Relaxed structures from a DFT study of these cases:
- Sn on Zn's site with added H near the interface of amorphous Al2O3 on amorphous InGaZn4O7
- Sn on Zn's site near the interface of amorphous Al2O3 on amorphous InGaZn4O7

They can include metastable forms and reference structures, such as a clean host or a free molecule. Learned potentials proposed many of the starting structures, and made any amorphous part.

A periodic cell (Al52Ga11HIn11O155SnZn43, charge +1), relaxed in r2SCAN:
274
Lattice="11 0 0 0 11 0 0 0 25.5228" pbc="T T T"
O 2.168 0.283 0.002
Al 3.607 1.314 0.048
Zn 0.546 1.314 0.117
Zn 3.566 4.333 0.082
O 5.508 3.864 0.171
Zn 2.336 6.823 0.205
O 8.545 7.714 0.164
Al 10.663 4.571 0.347
Zn 5.065 8.604 0.35
Ga 6.63 0.462 0.505
Zn 10.511 7.893 0.494
O 6.97 9.691 0.554
In 7.536 5.787 0.655
O 3.176 8.761 0.764
Zn 8.613 2.256 1.388
O 5.956 7.162 1.417
O 2.938 5.557 1.45
O 3.955 1.813 1.715
O 10.431 1.547 1.767
O 7.756 3.927 2.023
O 6.862 1.315 2.119
O 10.816 4.429 2.148
In 7.699 8.408 2.085
O 0.743 7.586 2.19
In 5.714 3.152 2.262
Zn 4.418 6.469 2.367
Zn 1.288 5.719 2.577
O 8.607 6.55 2.595
Zn 2.306 8.798 2.556
Zn 10.688 10.86 2.651
O 9.467 9.413 2.776
O 1.662 10.614 2.997
Ga 3.055 0.892 3.051
Zn 0.328 2.704 3.141
O 4.842 4.825 3.297
In 8.968 4.708 3.579
Zn 10.308 7.685 3.576
O 3.716 7.833 3.629
O 6.871 9.56 3.593
Zn 6.259 0.581 3.846
O 2.138 2.344 3.824
O 4.36 10.911 3.889
Zn 5.274 8.809 4.333
O 5.467 2.473 4.363
O 1.933 5.386 4.438
Ga 8.627 9.981 4.488
In 3.424 3.777 4.623
O 10.27 0.103 4.707
O 10.181 3.201 4.719
Zn 5.692 5.681 4.82
O 0.848 8.371 4.95
O 9.993 6.06 4.998
Zn 2.476 7.237 5.044
Zn 1.04 10.318 4.96
O 7.519 4.875 5.191
O 8.962 8.319 5.214
O 7.682 0.378 5.283
O 6.339 7.314 5.547
Ga 8.109 6.679 5.735
Zn 4.264 0.32 5.776
In 0.386 4.689 5.75
Zn 9.477 1.54 5.858
O 4.604 4.61 6.092
O 2.349 0.106 6.202
In 6.392 3.156 6.177
O 4.84 9.437 6.185
H 4.072 8.815 6.352
In 10.594 7.821 6.553
O 1.855 3.507 6.676
O 3 7.828 6.84
O 5.335 1.344 6.985
Zn 1.519 1.6 7.037
Zn 7.075 0.257 7.149
O 8.034 2.112 7.23
Zn 5.954 8.289 7.336
O 0.568 6.099 7.422
O 8.655 6.828 7.543
O 10.689 1.494 7.592
O 10.066 9.386 7.704
Sn 2.237 9.568 7.847
Zn 4.74 5.191 7.932
O 6.319 4.101 8.127
Zn 2.34 6.657 8.227
O 6.89 9.744 8.376
Ga 2.04 3.787 8.53
O 5.617 6.819 8.513
Zn 4.295 1.161 8.602
Zn 9.783 2.816 8.653
Zn 7.397 5.722 8.73
Zn 10.84 10.852 8.728
O 2.599 2.063 8.88
O 3.848 10.262 8.948
Zn 7.056 2.545 8.958
Zn 10.305 5.675 8.952
In 8.655 8.628 9.047
O 3.171 5.109 9.109
O 8.823 4.458 9.292
O 0.469 3.969 9.455
O 2.312 7.873 9.728
O 5.726 1.441 9.929
O 9.453 10.315 10.04
Zn 5.838 10.246 10.127
O 8.625 2.115 10.191
O 10.452 7.181 10.172
O 7.641 7.235 10.28
O 1.181 10.987 10.273
Zn 5.645 7.307 10.385
In 2.915 9.634 10.867
In 2.142 1.731 10.99
Ga 1.078 7.332 10.995
Ga 8.524 0.52 11.107
Ga 8.458 3.764 11.152
Zn 3.51 5.137 11.242
O 4.839 8.86 11.242
O 6.614 3.943 11.311
Ga 5.416 2.5 11.407
Zn 0.465 4.438 11.412
O 3.711 3.214 11.467
Zn 10.804 10.117 11.536
O 7.061 10.593 11.579
Zn 8.984 7.032 11.687
O 3.525 0.382 11.849
O 9.651 5.032 11.809
O 4.993 6.185 11.912
O 1.743 5.849 11.985
O 1.211 8.843 12.037
O 0.749 2.704 12.204
O 9.776 0.489 12.448
O 9.414 8.677 12.668
Zn 6.483 5.321 12.783
O 8.458 2.741 12.905
Zn 4.792 7.855 13.003
Zn 7.762 9.596 13.082
O 5.649 1.709 13.154
Ga 10.202 2.111 13.262
Al 4.176 0.576 13.455
O 8.006 6.283 13.58
Zn 0.017 8.614 13.717
Zn 9.684 5.37 13.779
O 3.04 7.575 13.86
Al 2.034 6.117 14.031
Ga 7.131 2.484 14.145
Zn 4.345 3.298 14.105
O 6.357 8.347 14.124
Zn 1.643 2.713 14.16
O 2.749 4.466 14.203
O 0.245 6.701 14.214
O 3.244 1.687 14.342
O 6.202 4.13 14.35
O 4.254 10.01 14.332
O 10.5 3.797 14.394
O 0.252 1.36 14.53
O 7.211 10.666 14.639
O 1.26 9.675 14.81
Al 2.878 8.957 14.941
Al 7.59 7.333 14.977
Al 5.798 9.787 15.286
Al 0.391 0.031 15.578
O 7.824 1.923 15.77
O 9.08 7.84 15.823
Al 8.15 0.213 15.987
O 4.353 5.726 16.009
O 1.832 6.035 15.969
O 9.733 10.444 15.951
Al 10.767 3.792 16.116
Al 5.907 4.813 16.08
Al 0.194 6.737 16.053
O 4.609 3.281 16.169
Al 2.969 4.469 16.152
O 6.839 6.4 16.239
O 1.507 3.287 16.259
O 5.324 0.176 16.567
O 10.12 5.44 16.595
O 3.198 8.445 16.585
O 6.386 8.92 16.718
O 7.405 4.176 16.988
Al 9.745 8.986 16.966
O 0.926 0.525 17.1
Al 4.839 1.803 17.112
O 0.352 8.224 17.053
O 9.863 2.877 17.248
Al 3.524 6.517 17.416
Al 1.621 2.011 17.53
Al 7.966 2.554 17.543
Al 8.559 5.388 17.547
O 7.745 0.042 17.728
Al 6.431 7.482 17.815
Al 1.937 8.681 17.831
O 3.289 1.557 17.944
O 3.073 4.751 17.934
Al 6.087 10.271 17.996
O 6.171 2.349 18.207
O 5.033 6.569 18.441
O 7.789 6.615 18.579
O 2.42 7.215 18.622
O 9.474 9.434 18.666
O 1.098 2.949 18.927
O 2.237 10.045 18.86
O 8.79 1.916 19.106
Al 10.205 3.082 19.11
O 9.173 4.581 19.095
O 5.979 8.837 19.09
Al 8.943 0.151 19.247
O 5.09 0.158 19.336
Al 3.329 0.37 19.266
Al 2.507 4.191 19.483
Al 5.738 3.095 19.728
O 3.933 3.098 20.111
O 6.449 4.691 20.054
O 1.125 5.296 20.061
Al 5.183 5.927 20.082
O 0.721 8.416 20.144
Al 9.993 8.499 20.061
Al 8.18 5.619 20.155
O 10.668 0.256 20.268
Al 2.006 6.963 20.328
Al 1.176 10.149 20.425
O 9.351 6.978 20.472
O 3.56 5.571 20.637
Al 5.022 8.642 20.57
O 7.75 10.808 20.555
O 2.432 0.438 20.805
Al 6.102 0.344 20.881
O 10.531 3.033 20.952
O 3.291 8.329 20.977
O 5.904 2.072 21.161
O 5.833 7.155 21.193
Al 0.558 4.377 21.426
O 9.504 9.179 21.642
Al 10.735 1.43 21.678
O 5.272 9.984 21.658
Al 4.255 2.618 21.851
O 8.348 5.543 22.025
O 2.164 3.769 22.067
O 1.808 6.622 22.139
Al 9.011 7.293 22.186
Al 8.397 10.477 22.225
O 0.934 10.063 22.372
O 9.223 1.123 22.528
Al 3.268 5.33 22.512
Al 2.337 0.311 22.595
Al 2.95 8.066 22.739
O 3.949 1.142 22.787
O 4.691 4.072 22.822
O 6.82 0.311 22.982
O 1.052 1.605 22.965
O 10.766 4.825 22.966
O 7.613 7.923 23.002
Al 5.952 7.209 23.079
O 4.183 6.824 23.17
Al 8.935 4.576 23.338
O 10.404 7.491 23.285
O 7.535 3.371 23.4
Al 10.599 9.302 23.389
Al 5.052 10.547 23.386
Al 7.877 1.651 23.541
O 3.239 9.833 23.494
Al 0.768 6.355 23.648
Al 1.637 3.261 23.782
O 8.947 9.937 23.897
Al 6.021 4.203 23.997
O 2.282 5.098 24.119
O 5.729 8.85 24.076
O 6.507 5.868 24.211
O 1.895 7.864 24.202
Al 7.693 8.862 24.548
O 2.997 2.709 24.782
Al 2.096 9.539 25.015
O 5.033 0.384 25.086
O 0.381 3.164 25.099
O 9.059 4.725 25.122
O 0.274 9.528 25.111
O 7.99 1.445 25.264
O 0.338 6.141 25.445

A periodic cell (Al52Ga11HIn11O155SnZn43, charge +2, net moment 1 μB), relaxed in r2SCAN:
274
Lattice="11 0 0 0 11 0 0 0 25.5228" pbc="T T T"
O 2.158 0.29 0.044
Zn 3.56 4.381 0.036
Zn 0.526 1.304 0.148
Al 3.594 1.325 0.08
O 5.505 3.885 0.167
O 8.528 7.725 0.179
Al 10.659 4.561 0.346
Zn 2.252 6.913 0.331
Zn 10.493 7.886 0.38
Zn 5.07 8.62 0.357
Ga 6.622 0.488 0.516
In 7.516 5.798 0.625
O 6.981 9.717 0.576
O 3.194 8.809 0.787
Zn 8.594 2.287 1.412
O 2.957 5.569 1.449
O 5.976 7.181 1.44
O 10.406 1.543 1.806
O 3.937 1.822 1.753
O 7.733 3.985 2.031
O 6.837 1.348 2.135
O 0.838 7.589 2.087
In 7.699 8.439 2.106
O 10.812 4.448 2.152
In 5.687 3.188 2.258
Zn 4.42 6.497 2.372
Zn 1.314 5.693 2.57
O 8.68 6.622 2.646
Zn 2.325 8.864 2.576
Zn 10.671 10.88 2.741
O 9.475 9.38 2.918
Ga 3.036 0.929 3.098
Zn 0.316 2.737 3.138
O 1.653 10.643 3.085
O 4.847 4.866 3.32
Zn 10.382 7.648 3.438
In 8.918 4.768 3.603
O 3.725 7.862 3.654
O 6.88 9.569 3.652
Zn 6.226 0.626 3.869
O 2.106 2.36 3.9
O 4.324 10.953 3.986
O 5.45 2.519 4.378
Zn 5.266 8.84 4.366
O 1.905 5.439 4.457
In 3.416 3.824 4.64
Ga 8.618 9.994 4.571
O 10.139 3.284 4.705
O 10.274 0.141 4.769
Zn 5.729 5.709 4.828
O 0.798 8.382 4.818
Zn 2.445 7.305 5.025
O 9.929 6.222 5.057
Zn 1.02 10.315 5.056
O 7.674 0.457 5.274
O 7.54 4.92 5.276
O 6.372 7.342 5.573
In 0.351 4.734 5.746
O 8.855 8.591 5.742
Zn 9.414 1.636 5.771
Ga 8.138 6.768 5.833
Zn 4.191 0.27 5.873
O 4.603 4.674 6.101
In 6.367 3.187 6.184
O 4.776 9.397 6.232
H 3.962 8.842 6.413
In 10.673 7.843 6.51
O 2.277 10.975 6.487
O 1.872 3.556 6.656
O 2.759 8.008 6.891
O 5.313 1.33 7.012
Zn 1.521 1.673 6.957
Zn 7.053 0.263 7.124
O 8.005 2.147 7.241
Zn 5.946 8.285 7.331
O 0.553 6.109 7.42
O 10.664 1.607 7.486
O 8.696 6.852 7.694
O 0.25 9.415 7.713
Zn 4.697 5.185 7.948
Sn 2.204 9.601 8.123
O 6.247 4.07 8.176
Zn 2.341 6.637 8.175
O 6.919 9.717 8.357
Zn 9.663 2.891 8.526
Ga 2.003 3.816 8.52
O 5.584 6.825 8.529
Zn 10.668 0.066 8.6
Zn 4.271 1.188 8.625
Zn 7.32 5.667 8.798
O 2.574 2.087 8.857
Zn 10.252 5.685 8.915
Zn 6.974 2.492 8.96
O 3.878 10.26 9.045
O 3.131 5.141 9.13
In 8.55 8.486 9.128
O 8.777 4.465 9.31
O 0.418 3.988 9.411
O 2.228 8.001 9.608
O 9.432 10.236 9.798
O 1.294 10.82 9.906
O 5.695 1.373 9.971
O 8.594 2.078 10.105
Zn 5.84 10.218 10.107
O 10.383 7.208 10.153
O 7.569 7.13 10.385
Zn 5.588 7.23 10.422
In 2.099 1.658 10.907
Ga 1.042 7.319 10.916
Ga 8.557 0.476 10.993
In 2.988 9.551 11.019
Ga 8.454 3.701 11.134
O 6.615 3.895 11.33
Zn 3.484 5.059 11.293
O 4.891 8.819 11.303
Zn 10.797 9.974 11.312
Ga 5.402 2.472 11.43
O 3.69 3.146 11.427
Zn 0.455 4.418 11.358
O 7.152 10.498 11.498
O 9.638 4.97 11.812
Zn 8.959 6.971 11.755
O 3.382 0.35 11.936
O 1.723 5.864 11.896
O 4.967 6.122 11.953
O 1.206 8.823 11.978
O 9.986 0.508 12.117
O 0.79 2.69 12.147
O 9.435 8.708 12.581
Zn 6.5 5.281 12.79
O 8.459 2.579 12.851
Zn 4.824 7.767 13.075
Zn 7.749 9.555 13.07
O 5.628 1.65 13.154
Ga 10.238 2.048 13.164
Al 4.133 0.572 13.504
O 8.029 6.266 13.581
Zn 0.013 8.628 13.678
Zn 9.7 5.315 13.781
O 3.023 7.573 13.829
Al 2.01 6.117 14.025
Ga 7.138 2.423 14.132
Zn 1.633 2.693 14.142
Zn 4.35 3.296 14.143
O 6.389 8.335 14.123
O 2.745 4.468 14.151
O 0.218 6.702 14.152
O 6.226 4.086 14.343
O 4.258 9.99 14.345
O 0.258 1.27 14.423
O 3.245 1.696 14.412
O 10.503 3.723 14.359
O 7.234 10.661 14.614
O 1.264 9.639 14.793
Al 7.613 7.313 14.99
Al 2.882 8.931 14.951
Al 5.817 9.79 15.289
Al 0.394 0.005 15.551
O 7.828 1.906 15.766
O 9.132 7.811 15.803
O 1.777 6.018 15.91
O 9.736 10.42 15.936
Al 8.159 0.199 15.989
O 4.34 5.727 15.983
Al 0.137 6.748 16.007
Al 10.759 3.77 16.091
Al 2.936 4.494 16.131
Al 5.905 4.796 16.087
O 1.504 3.277 16.222
O 4.628 3.291 16.181
O 6.828 6.389 16.225
O 10.099 5.415 16.541
O 5.348 0.17 16.557
O 3.204 8.41 16.586
O 6.438 8.917 16.708
O 7.407 4.165 16.991
O 0.358 8.206 17.048
Al 9.757 8.976 16.974
O 0.929 0.536 17.055
Al 4.852 1.8 17.111
O 9.863 2.866 17.237
Al 3.562 6.514 17.431
Al 1.634 2.009 17.506
Al 7.969 2.538 17.544
Al 8.577 5.358 17.551
O 7.758 0.043 17.729
Al 6.453 7.473 17.814
Al 1.938 8.655 17.839
O 3.298 1.546 17.926
O 3.053 4.763 17.906
Al 6.104 10.266 17.999
O 6.18 2.338 18.21
O 5.069 6.531 18.431
O 7.822 6.611 18.559
O 2.453 7.206 18.632
O 9.477 9.428 18.666
O 2.234 10.044 18.836
O 1.108 2.95 18.899
O 8.799 1.915 19.107
Al 10.22 3.071 19.103
O 9.2 4.579 19.094
O 5.967 8.822 19.074
O 5.096 0.146 19.328
Al 8.953 0.151 19.256
Al 3.334 0.361 19.25
Al 2.512 4.193 19.464
Al 5.75 3.098 19.728
O 3.943 3.114 20.084
O 6.474 4.691 20.056
O 1.142 5.29 20.067
Al 5.204 5.924 20.092
O 0.731 8.409 20.125
Al 10.002 8.5 20.066
Al 8.202 5.615 20.157
O 10.672 0.248 20.261
Al 2.025 6.959 20.336
Al 1.187 10.143 20.414
O 9.348 6.986 20.48
O 3.574 5.581 20.634
Al 5.026 8.648 20.574
O 7.75 10.804 20.556
O 2.44 0.436 20.787
Al 6.101 0.35 20.879
O 10.553 3.018 20.94
O 3.296 8.339 20.985
O 5.893 2.073 21.157
O 5.848 7.164 21.19
Al 0.581 4.355 21.425
Al 10.741 1.42 21.677
O 9.52 9.184 21.651
O 5.28 9.989 21.664
Al 4.229 2.631 21.838
O 8.367 5.537 22.029
O 2.195 3.743 22.057
O 1.821 6.629 22.143
Al 9.021 7.285 22.199
Al 8.395 10.477 22.23
O 0.95 10.058 22.352
O 9.228 1.121 22.53
Al 3.282 5.332 22.511
Al 2.346 0.311 22.58
O 3.95 1.147 22.776
O 4.7 4.077 22.813
Al 2.958 8.068 22.754
O 6.824 0.317 22.996
O 1.058 1.598 22.96
O 10.787 4.802 22.964
O 7.622 7.926 23.009
Al 5.96 7.216 23.078
O 4.196 6.828 23.165
Al 8.953 4.562 23.336
O 10.421 7.487 23.296
O 7.545 3.368 23.399
Al 10.605 9.309 23.363
Al 5.052 10.571 23.39
O 3.241 9.845 23.504
Al 7.889 1.649 23.555
Al 0.801 6.34 23.655
Al 1.64 3.249 23.786
O 8.95 9.938 23.901
Al 6.027 4.2 23.987
O 2.276 5.082 24.1
O 5.742 8.863 24.089
O 6.507 5.869 24.202
O 1.92 7.857 24.231
Al 7.684 8.88 24.551
O 3 2.714 24.795
Al 2.105 9.556 25.018
O 5.024 0.403 25.101
O 0.376 3.148 25.108
O 9.057 4.728 25.122
O 0.28 9.539 25.084
O 7.993 1.462 25.284
O 0.331 6.125 25.434

A periodic cell (Al52Ga11HIn11O155SnZn43, charge +1), relaxed in r2SCAN:
274
Lattice="11 0 0 0 11 0 0 0 25.5228" pbc="T T T"
O 2.163 0.276 0.002
Al 3.606 1.299 0.046
Zn 0.54 1.31 0.102
Zn 3.568 4.325 0.089
Zn 2.376 6.798 0.138
O 5.499 3.836 0.164
O 8.54 7.722 0.18
Al 10.656 4.574 0.331
Zn 5.062 8.609 0.351
Ga 6.638 0.467 0.486
Zn 10.509 7.893 0.496
O 6.964 9.693 0.563
In 7.536 5.802 0.661
O 3.171 8.749 0.752
Zn 8.625 2.268 1.384
O 2.938 5.576 1.436
O 5.951 7.171 1.432
O 3.978 1.756 1.72
O 10.441 1.546 1.765
O 7.752 3.934 2.034
O 6.879 1.318 2.102
O 10.806 4.428 2.131
In 7.686 8.429 2.109
In 5.709 3.127 2.244
O 0.714 7.586 2.207
Zn 4.408 6.48 2.37
Zn 1.279 5.72 2.543
Zn 2.29 8.768 2.536
O 8.587 6.568 2.609
Zn 10.714 10.861 2.654
O 9.465 9.432 2.781
O 1.681 10.587 2.998
Ga 3.066 0.853 3.052
Zn 0.35 2.71 3.124
O 4.788 4.774 3.245
In 8.989 4.73 3.571
Zn 10.304 7.69 3.591
O 3.717 7.86 3.626
O 6.875 9.59 3.635
Zn 6.326 0.59 3.832
O 2.159 2.325 3.8
O 4.395 10.873 3.916
O 5.482 2.442 4.376
O 1.918 5.347 4.4
Zn 5.204 8.93 4.354
Ga 8.659 10.013 4.493
O 10.324 0.097 4.708
O 10.195 3.214 4.699
In 3.4 3.767 4.655
Zn 5.699 5.612 4.701
O 10.016 6.081 4.986
Zn 2.495 7.172 5.018
O 0.905 8.355 5.006
Zn 1.081 10.302 4.984
O 7.523 4.936 5.172
O 8.957 8.336 5.199
O 7.751 0.444 5.27
O 6.23 7.323 5.364
Zn 4.343 0.564 5.708
Ga 8.037 6.757 5.707
Zn 9.549 1.566 5.835
In 0.383 4.695 5.751
O 2.437 0.212 6.114
O 4.641 4.604 6.08
In 6.441 3.203 6.17
O 4.802 9.584 6.486
In 10.589 7.787 6.561
O 1.854 3.51 6.67
O 3.232 7.414 6.793
O 5.387 1.437 7.013
Zn 5.184 7.614 6.974
Zn 1.536 1.581 7.064
Zn 7.206 0.391 7.163
O 8.116 2.206 7.21
H 5.477 9.822 7.181
O 0.53 6.072 7.452
O 8.582 6.893 7.493
O 10.711 1.469 7.585
Sn 2.708 9.515 7.557
O 10.12 9.382 7.68
Zn 4.693 5.018 8.02
O 6.348 4.096 8.119
Zn 2.261 6.657 8.285
O 6.841 9.955 8.355
Ga 1.996 3.771 8.535
Zn 4.337 1.251 8.628
Zn 9.791 2.808 8.647
O 5.589 6.702 8.555
Zn 7.407 5.755 8.725
Zn 10.88 10.807 8.719
O 2.596 2.058 8.869
In 8.499 8.73 8.885
Zn 7.087 2.575 8.977
Zn 10.316 5.659 9.026
O 3.95 10.345 9.004
O 3.127 5.066 9.14
O 8.809 4.476 9.289
O 0.439 3.921 9.477
O 2.424 7.769 9.819
O 5.747 1.506 9.95
O 9.426 10.292 9.996
Zn 5.835 10.301 10.124
O 8.645 2.123 10.185
O 10.533 7.141 10.217
O 7.651 7.304 10.22
O 1.188 10.954 10.204
Zn 5.649 7.352 10.378
In 2.905 9.63 10.796
In 2.126 1.707 10.977
Ga 8.538 0.511 11.084
Ga 1.141 7.302 11.054
Ga 8.459 3.765 11.161
O 4.844 8.886 11.245
O 6.62 3.962 11.325
Zn 3.521 5.137 11.257
Ga 5.415 2.53 11.433
Zn 0.464 4.427 11.446
O 3.699 3.209 11.474
Zn 10.781 10.056 11.478
Zn 9.011 7.08 11.613
O 7.059 10.627 11.588
O 9.647 5.032 11.804
O 3.483 0.365 11.851
O 5.002 6.198 11.903
O 1.756 5.809 12.046
O 1.222 8.853 12.037
O 0.76 2.687 12.21
O 9.825 0.487 12.39
O 9.414 8.688 12.66
Zn 6.485 5.344 12.791
O 8.454 2.712 12.9
Zn 4.776 7.874 12.986
Zn 7.747 9.592 13.068
O 5.629 1.712 13.165
Ga 10.201 2.095 13.249
Al 4.151 0.567 13.447
O 8.006 6.296 13.576
Zn 0.02 8.623 13.709
Zn 9.684 5.394 13.768
O 3.037 7.568 13.866
Al 2.037 6.105 14.038
Ga 7.127 2.48 14.145
Zn 4.341 3.281 14.114
O 6.351 8.35 14.12
Zn 1.637 2.707 14.163
O 2.754 4.454 14.225
O 0.247 6.711 14.221
O 6.204 4.129 14.349
O 4.248 10.006 14.33
O 3.229 1.671 14.357
O 10.497 3.809 14.376
O 0.222 1.373 14.552
O 7.211 10.664 14.637
O 1.257 9.679 14.815
Al 2.873 8.955 14.938
Al 7.584 7.336 14.973
Al 5.794 9.786 15.278
Al 0.384 0.032 15.583
O 7.816 1.921 15.774
O 9.067 7.844 15.828
Al 8.145 0.21 15.987
O 4.353 5.723 16.014
O 1.834 6.033 15.978
O 9.729 10.444 15.957
Al 10.755 3.788 16.101
Al 5.906 4.811 16.076
Al 0.194 6.734 16.055
O 4.607 3.277 16.172
Al 2.969 4.463 16.156
O 6.84 6.397 16.24
O 1.497 3.287 16.262
O 5.319 0.175 16.565
O 10.114 5.439 16.591
O 3.192 8.444 16.585
O 6.368 8.915 16.716
O 7.397 4.174 16.992
Al 9.739 8.985 16.967
O 0.92 0.523 17.106
Al 4.835 1.799 17.111
O 0.345 8.221 17.056
O 9.857 2.879 17.244
Al 3.515 6.518 17.412
Al 1.613 2.011 17.529
Al 7.962 2.554 17.541
Al 8.551 5.392 17.539
O 7.738 0.034 17.728
Al 6.425 7.479 17.811
Al 1.931 8.68 17.826
O 3.283 1.558 17.944
O 3.073 4.748 17.937
Al 6.079 10.264 17.989
O 6.165 2.343 18.21
O 5.023 6.577 18.445
O 7.782 6.614 18.581
O 2.41 7.213 18.62
O 9.471 9.432 18.668
O 1.093 2.945 18.931
O 2.228 10.04 18.861
O 8.788 1.913 19.103
Al 10.2 3.083 19.104
O 9.167 4.581 19.092
O 5.985 8.837 19.093
Al 8.936 0.148 19.242
O 5.079 0.151 19.331
Al 3.318 0.367 19.261
Al 2.499 4.185 19.48
Al 5.729 3.095 19.725
O 3.925 3.097 20.115
O 6.439 4.691 20.055
O 1.121 5.292 20.061
Al 5.176 5.928 20.081
Al 9.988 8.497 20.062
Al 8.173 5.618 20.15
O 0.715 8.412 20.154
O 10.664 0.253 20.271
Al 1.999 6.96 20.324
Al 1.17 10.146 20.424
O 9.347 6.974 20.473
O 3.555 5.57 20.642
Al 5.021 8.642 20.567
O 7.745 10.811 20.555
O 2.428 0.433 20.806
Al 6.095 0.342 20.864
O 10.524 3.033 20.953
O 3.289 8.328 20.973
O 5.897 2.068 21.158
O 5.825 7.154 21.2
Al 0.55 4.377 21.425
O 9.491 9.177 21.642
Al 10.731 1.429 21.675
O 5.271 9.986 21.657
Al 4.253 2.615 21.85
O 8.332 5.545 22.023
O 2.153 3.771 22.075
O 1.801 6.618 22.137
Al 8.999 7.294 22.183
Al 8.39 10.48 22.225
O 0.929 10.061 22.376
O 9.221 1.122 22.527
Al 3.261 5.33 22.51
Al 2.333 0.307 22.593
Al 2.942 8.07 22.73
O 3.94 1.146 22.794
O 4.684 4.069 22.826
O 6.818 0.312 22.989
O 1.048 1.602 22.968
O 10.755 4.833 22.962
O 7.606 7.914 23.015
Al 5.943 7.208 23.084
O 4.172 6.827 23.178
Al 8.926 4.58 23.333
O 10.389 7.493 23.286
O 7.529 3.373 23.396
Al 10.59 9.302 23.39
Al 5.051 10.547 23.381
Al 7.876 1.654 23.536
O 3.238 9.832 23.491
Al 0.75 6.36 23.638
Al 1.635 3.255 23.784
O 8.939 9.936 23.899
Al 6.016 4.2 23.998
O 2.284 5.099 24.124
O 5.727 8.851 24.08
O 6.488 5.866 24.227
O 1.878 7.872 24.186
Al 7.69 8.86 24.554
O 2.98 2.703 24.806
Al 2.088 9.535 25.009
O 5.036 0.381 25.079
O 0.366 3.163 25.086
O 9.049 4.734 25.117
O 0.266 9.529 25.114
O 8.001 1.453 25.259
O 0.338 6.144 25.441
